Relaxed structures from a DFT study of the reaction Cl* + H* → HCl(g) (recombinative desorption) at neighbouring atoms of two dimers in one row (Ge-Cl and Ge-H) on otherwise H-covered Ge(001)-2×1, with one As atom as the first atom's partner in its dimer

They can include metastable forms and reference structures, such as a clean host or a free molecule. Learned potentials proposed many of the starting structures, and made any amorphous part.

A slab (AsClGe111H46), relaxed in r2SCAN+rVV10 with the first 64 atoms held:
159
Lattice="16.001 0 0 0 16.001 0 0 0 25" pbc="T T F"
H 2 0.829 6
H 6 0.829 6
H 10.001 0.829 6
H 14.001 0.829 6
H 2 3.171 6
H 6 3.171 6
H 10.001 3.171 6
H 14.001 3.171 6
H 2 4.829 6
H 6 4.829 6
H 10.001 4.829 6
H 14.001 4.829 6
H 2 7.171 6
H 6 7.171 6
H 10.001 7.171 6
H 14.001 7.171 6
H 2 8.83 6
H 6 8.83 6
H 10.001 8.83 6
H 14.001 8.83 6
H 2 11.172 6
H 6 11.172 6
H 10.001 11.172 6
H 14.001 11.172 6
H 2 12.83 6
H 6 12.83 6
H 10.001 12.83 6
H 14.001 12.83 6
H 2 15.172 6
H 6 15.172 6
H 10.001 15.172 6
H 14.001 15.172 6
Ge 2 2 7
Ge 6 2 7
Ge 10.001 2 7
Ge 14.001 2 7
Ge 2 6 7
Ge 6 6 7
Ge 10.001 6 7
Ge 14.001 6 7
Ge 2 10.001 7
Ge 6 10.001 7
Ge 10.001 10.001 7
Ge 14.001 10.001 7
Ge 2 14.001 7
Ge 6 14.001 7
Ge 10.001 14.001 7
Ge 14.001 14.001 7
Ge 0 2 8.414
Ge 4 2 8.414
Ge 8.001 2 8.414
Ge 12.001 2 8.414
Ge 0 6 8.414
Ge 4 6 8.414
Ge 8.001 6 8.414
Ge 12.001 6 8.414
Ge 0 10.001 8.414
Ge 4 10.001 8.414
Ge 8.001 10.001 8.414
Ge 12.001 10.001 8.414
Ge 0 14.001 8.414
Ge 4 14.001 8.414
Ge 8.001 14.001 8.414
Ge 12.001 14.001 8.414
Ge 4.034 0 9.824
Ge 7.972 0 9.825
Ge 12.033 0 9.823
Ge 15.97 0 9.823
Ge 4.031 4.001 9.823
Ge 7.967 4 9.822
Ge 12.036 4 9.821
Ge 15.967 4.003 9.826
Ge 4.027 8 9.822
Ge 7.961 8 9.813
Ge 12.035 8 9.82
Ge 15.973 8.001 9.819
Ge 4.031 12 9.823
Ge 7.967 12.001 9.822
Ge 12.036 12.001 9.821
Ge 15.967 11.999 9.826
Ge 2.002 0 11.149
Ge 10.004 3.99 11.141
Ge 9.993 8.001 11.128
Ge 10.004 12.01 11.141
Ge 10.005 0 11.154
Ge 1.999 4.002 11.151
Ge 1.999 8.001 11.151
Ge 1.999 12 11.151
Ge 6.004 0 11.324
Ge 14.002 0 11.321
Ge 6.001 3.999 11.322
Ge 13.996 4.007 11.33
Ge 5.999 8.001 11.317
Ge 14.007 8.001 11.314
Ge 6 12.003 11.322
Ge 13.996 11.995 11.33
Ge 2.002 2 12.512
Ge 10.005 2.001 12.518
Ge 1.999 6.001 12.515
Ge 9.99 6.002 12.483
Ge 1.999 10 12.514
Ge 9.989 9.999 12.485
Ge 2.002 14.001 12.513
Ge 10.005 14 12.517
Ge 6.004 2.001 12.787
Ge 14.001 2.001 12.784
Ge 5.994 6.004 12.78
Ge 13.996 6.016 12.791
Ge 5.993 9.997 12.78
Ge 13.996 9.985 12.792
Ge 6.004 14 12.787
Ge 14.001 14 12.784
Ge 0.119 2.001 14.07
Ge 3.883 2.001 14.073
Ge 8.124 2.003 14.078
Ge 11.887 2.017 14.078
Ge 0.118 6.004 14.076
Ge 3.88 6.003 14.077
Ge 8.124 5.971 14.054
Ge 11.851 6.07 14.053
Ge 11.851 9.931 14.053
Ge 0.117 9.998 14.077
Ge 3.88 9.999 14.077
Ge 8.123 10.031 14.055
Ge 0.119 14.001 14.071
Ge 3.883 14 14.073
Ge 8.124 13.999 14.077
Ge 11.887 13.984 14.078
Ge 8.862 8.001 15.23
Ge 0.753 0.001 15.332
Ge 3.248 0.001 15.333
Ge 8.758 0 15.335
Ge 11.254 0 15.335
Ge 0.751 4.001 15.333
Ge 3.247 4 15.334
Ge 8.769 3.998 15.343
Ge 11.262 4.043 15.326
Ge 0.757 8.001 15.341
Ge 3.252 8.001 15.342
Ge 0.752 12.001 15.334
Ge 3.248 12.001 15.334
Ge 8.768 12.004 15.343
Ge 11.26 11.959 15.325
As 11.371 8.001 15.54
H 0.216 0 16.774
H 3.785 0.001 16.775
H 8.222 -0.001 16.777
H 11.786 0.001 16.779
H 0.214 3.998 16.774
H 3.783 4.001 16.776
H 8.219 4.018 16.776
H 11.797 4.044 16.767
H 0.216 8 16.78
H 3.792 8.002 16.781
H 0.215 12.002 16.776
H 3.784 12.001 16.776
H 8.218 11.986 16.776
H 11.796 11.959 16.767
Cl 8.095 8 17.287

A slab (AsGe111H47), relaxed in r2SCAN+rVV10 with the first 64 atoms held:
159
Lattice="16.001 0 0 0 16.001 0 0 0 25" pbc="T T F"
H 2 0.829 6
H 6 0.829 6
H 10.001 0.829 6
H 14.001 0.829 6
H 2 3.171 6
H 6 3.171 6
H 10.001 3.171 6
H 14.001 3.171 6
H 2 4.829 6
H 6 4.829 6
H 10.001 4.829 6
H 14.001 4.829 6
H 2 7.171 6
H 6 7.171 6
H 10.001 7.171 6
H 14.001 7.171 6
H 2 8.83 6
H 6 8.83 6
H 10.001 8.83 6
H 14.001 8.83 6
H 2 11.172 6
H 6 11.172 6
H 10.001 11.172 6
H 14.001 11.172 6
H 2 12.83 6
H 6 12.83 6
H 10.001 12.83 6
H 14.001 12.83 6
H 2 15.172 6
H 6 15.172 6
H 10.001 15.172 6
H 14.001 15.172 6
Ge 2 2 7
Ge 6 2 7
Ge 10.001 2 7
Ge 14.001 2 7
Ge 2 6 7
Ge 6 6 7
Ge 10.001 6 7
Ge 14.001 6 7
Ge 2 10.001 7
Ge 6 10.001 7
Ge 10.001 10.001 7
Ge 14.001 10.001 7
Ge 2 14.001 7
Ge 6 14.001 7
Ge 10.001 14.001 7
Ge 14.001 14.001 7
Ge 0 2 8.414
Ge 4 2 8.414
Ge 8.001 2 8.414
Ge 12.001 2 8.414
Ge 0 6 8.414
Ge 4 6 8.414
Ge 8.001 6 8.414
Ge 12.001 6 8.414
Ge 0 10.001 8.414
Ge 4 10.001 8.414
Ge 8.001 10.001 8.414
Ge 12.001 10.001 8.414
Ge 0 14.001 8.414
Ge 4 14.001 8.414
Ge 8.001 14.001 8.414
Ge 12.001 14.001 8.414
Ge 4.034 0 9.823
Ge 7.972 0 9.825
Ge 12.033 0 9.823
Ge 15.97 0 9.823
Ge 4.032 4.001 9.824
Ge 7.968 4 9.822
Ge 12.035 4 9.821
Ge 15.967 4.003 9.826
Ge 4.03 8 9.822
Ge 7.962 8.001 9.814
Ge 12.034 8 9.819
Ge 15.973 8.001 9.819
Ge 4.033 12 9.824
Ge 7.968 12.002 9.822
Ge 12.035 12.001 9.821
Ge 15.967 11.999 9.826
Ge 2.002 0 11.149
Ge 10.003 3.992 11.143
Ge 9.993 8 11.129
Ge 10.003 12.008 11.143
Ge 10.004 0 11.153
Ge 2 4.001 11.15
Ge 1.999 8.001 11.15
Ge 2 12 11.15
Ge 6.003 0 11.323
Ge 14.001 0 11.321
Ge 6.003 4.002 11.325
Ge 13.995 4.007 11.33
Ge 5.999 8 11.318
Ge 14.007 8.001 11.313
Ge 6.003 11.999 11.325
Ge 13.996 11.994 11.33
Ge 2.002 2 12.512
Ge 10.005 2 12.516
Ge 1.999 6.001 12.514
Ge 9.987 6.003 12.486
Ge 1.999 10 12.514
Ge 9.987 9.998 12.486
Ge 2.002 14.001 12.512
Ge 10.005 14 12.516
Ge 6.005 2.001 12.786
Ge 14.001 2.001 12.784
Ge 6.004 6.007 12.786
Ge 13.994 6.017 12.791
Ge 6.004 9.994 12.786
Ge 13.994 9.984 12.791
Ge 6.005 14.001 12.786
Ge 14.001 14 12.784
Ge 0.119 2 14.071
Ge 3.884 2 14.072
Ge 8.124 2.002 14.076
Ge 11.887 2.016 14.078
Ge 0.117 6.004 14.076
Ge 3.883 6.002 14.074
Ge 8.134 6.001 14.067
Ge 11.848 6.072 14.051
Ge 11.848 9.928 14.051
Ge 0.117 9.998 14.076
Ge 3.883 9.999 14.074
Ge 8.134 10 14.067
Ge 0.119 14.001 14.071
Ge 3.884 14.001 14.072
Ge 8.124 14 14.076
Ge 11.887 13.985 14.078
Ge 0.753 0 15.332
Ge 3.248 0 15.333
Ge 8.759 0 15.334
Ge 11.255 0 15.335
Ge 0.752 4.001 15.332
Ge 3.248 4.001 15.333
Ge 8.766 4.005 15.331
Ge 11.261 4.043 15.321
Ge 0.755 8.001 15.339
Ge 3.249 8 15.337
Ge 8.853 8.001 15.296
Ge 0.752 12.001 15.333
Ge 3.248 12 15.333
Ge 8.766 11.997 15.33
Ge 11.261 11.958 15.322
As 11.363 8.001 15.538
H 0.217 -0.001 16.774
H 3.784 0.001 16.775
H 8.225 -0.001 16.777
H 11.786 0 16.779
H 0.217 3.998 16.775
H 3.782 4.001 16.775
H 8.226 4.014 16.771
H 11.794 4.044 16.765
H 0.219 8 16.781
H 3.788 8.001 16.778
H 8.356 8 16.754
H 0.218 12.002 16.775
H 3.782 12.001 16.775
H 8.226 11.985 16.77
H 11.794 11.959 16.765

A slab (AsGe111H45), relaxed in r2SCAN+rVV10 with the first 64 atoms held:
157
Lattice="16.001 0 0 0 16.001 0 0 0 25" pbc="T T F"
H 2 0.829 6
H 6 0.829 6
H 10.001 0.829 6
H 14.001 0.829 6
H 2 3.171 6
H 6 3.171 6
H 10.001 3.171 6
H 14.001 3.171 6
H 2 4.829 6
H 6 4.829 6
H 10.001 4.829 6
H 14.001 4.829 6
H 2 7.171 6
H 6 7.171 6
H 10.001 7.171 6
H 14.001 7.171 6
H 2 8.83 6
H 6 8.83 6
H 10.001 8.83 6
H 14.001 8.83 6
H 2 11.172 6
H 6 11.172 6
H 10.001 11.172 6
H 14.001 11.172 6
H 2 12.83 6
H 6 12.83 6
H 10.001 12.83 6
H 14.001 12.83 6
H 2 15.172 6
H 6 15.172 6
H 10.001 15.172 6
H 14.001 15.172 6
Ge 2 2 7
Ge 6 2 7
Ge 10.001 2 7
Ge 14.001 2 7
Ge 2 6 7
Ge 6 6 7
Ge 10.001 6 7
Ge 14.001 6 7
Ge 2 10.001 7
Ge 6 10.001 7
Ge 10.001 10.001 7
Ge 14.001 10.001 7
Ge 2 14.001 7
Ge 6 14.001 7
Ge 10.001 14.001 7
Ge 14.001 14.001 7
Ge 0 2 8.414
Ge 4 2 8.414
Ge 8.001 2 8.414
Ge 12.001 2 8.414
Ge 0 6 8.414
Ge 4 6 8.414
Ge 8.001 6 8.414
Ge 12.001 6 8.414
Ge 0 10.001 8.414
Ge 4 10.001 8.414
Ge 8.001 10.001 8.414
Ge 12.001 10.001 8.414
Ge 0 14.001 8.414
Ge 4 14.001 8.414
Ge 8.001 14.001 8.414
Ge 12.001 14.001 8.414
Ge 4.04 -0.001 9.827
Ge 7.974 0 9.828
Ge 12.03 -0.001 9.827
Ge 15.971 0 9.823
Ge 4.027 4 9.819
Ge 7.961 3.999 9.816
Ge 12.04 4 9.818
Ge 15.968 4.002 9.824
Ge 4.033 8.003 9.823
Ge 7.965 8.002 9.816
Ge 12.045 8.002 9.818
Ge 15.977 8.002 9.818
Ge 4.029 12.002 9.823
Ge 7.955 12.001 9.823
Ge 12.024 11.995 9.831
Ge 15.962 11.999 9.827
Ge 9.999 3.966 11.126
Ge 10.003 8.006 11.127
Ge 1.997 12.005 11.147
Ge 2.004 15.999 11.147
Ge 1.999 3.999 11.151
Ge 2.003 8.004 11.152
Ge 9.98 12.013 11.154
Ge 10.002 15.981 11.162
Ge 5.995 3.991 11.314
Ge 14 4.001 11.329
Ge 6.006 8.017 11.321
Ge 14.014 8.009 11.317
Ge 5.992 12.019 11.327
Ge 13.994 12.001 11.335
Ge 6.01 15.991 11.331
Ge 14.002 15.995 11.32
Ge 2.004 1.998 12.511
Ge 10.006 1.989 12.515
Ge 2.002 6.002 12.51
Ge 10.015 5.989 12.455
Ge 2.004 10.006 12.512
Ge 10.013 9.989 12.52
Ge 2.005 14.002 12.514
Ge 9.989 13.991 12.545
Ge 6.006 2 12.784
Ge 14.004 1.996 12.782
Ge 5.98 6.005 12.757
Ge 14.017 6.018 12.782
Ge 6.011 10.013 12.79
Ge 14.006 9.992 12.799
Ge 6.044 14.003 12.816
Ge 13.988 14.001 12.795
Ge 8.112 5.956 14.027
Ge 11.871 6.049 14.035
Ge 0.122 1.998 14.07
Ge 3.886 1.997 14.071
Ge 8.125 1.993 14.075
Ge 11.89 1.997 14.074
Ge 0.128 6.005 14.079
Ge 3.881 6.001 14.075
Ge 0.127 10.005 14.078
Ge 3.887 10.011 14.071
Ge 11.876 10.013 14.089
Ge 8.103 10.27 14.132
Ge 8.147 13.895 14.145
Ge 0.118 14.001 14.068
Ge 3.897 14.002 14.064
Ge 11.877 13.958 14.093
Ge 8.951 8.102 14.841
Ge 0.755 3.998 15.332
Ge 3.251 3.997 15.331
Ge 8.794 3.994 15.331
Ge 11.284 4.032 15.317
Ge 0.765 8.006 15.337
Ge 3.26 8.008 15.331
Ge 0.758 12.008 15.336
Ge 3.253 12.011 15.334
Ge 0.757 15.998 15.331
Ge 3.252 15.996 15.33
Ge 8.742 15.975 15.318
Ge 11.242 15.988 15.329
Ge 11.165 11.987 15.396
As 11.337 8.007 15.476
Ge 8.622 12.057 15.813
H 11.924 11.974 16.741
H 0.22 0.001 16.773
H 3.787 0.002 16.772
H 8.237 0.028 16.772
H 11.781 0.01 16.771
H 0.221 4 16.775
H 3.787 4.003 16.773
H 8.231 4.056 16.76
H 11.807 4.05 16.764
H 0.233 8.001 16.781
H 3.799 8.003 16.772
H 0.221 12.004 16.777
H 3.791 12.004 16.774
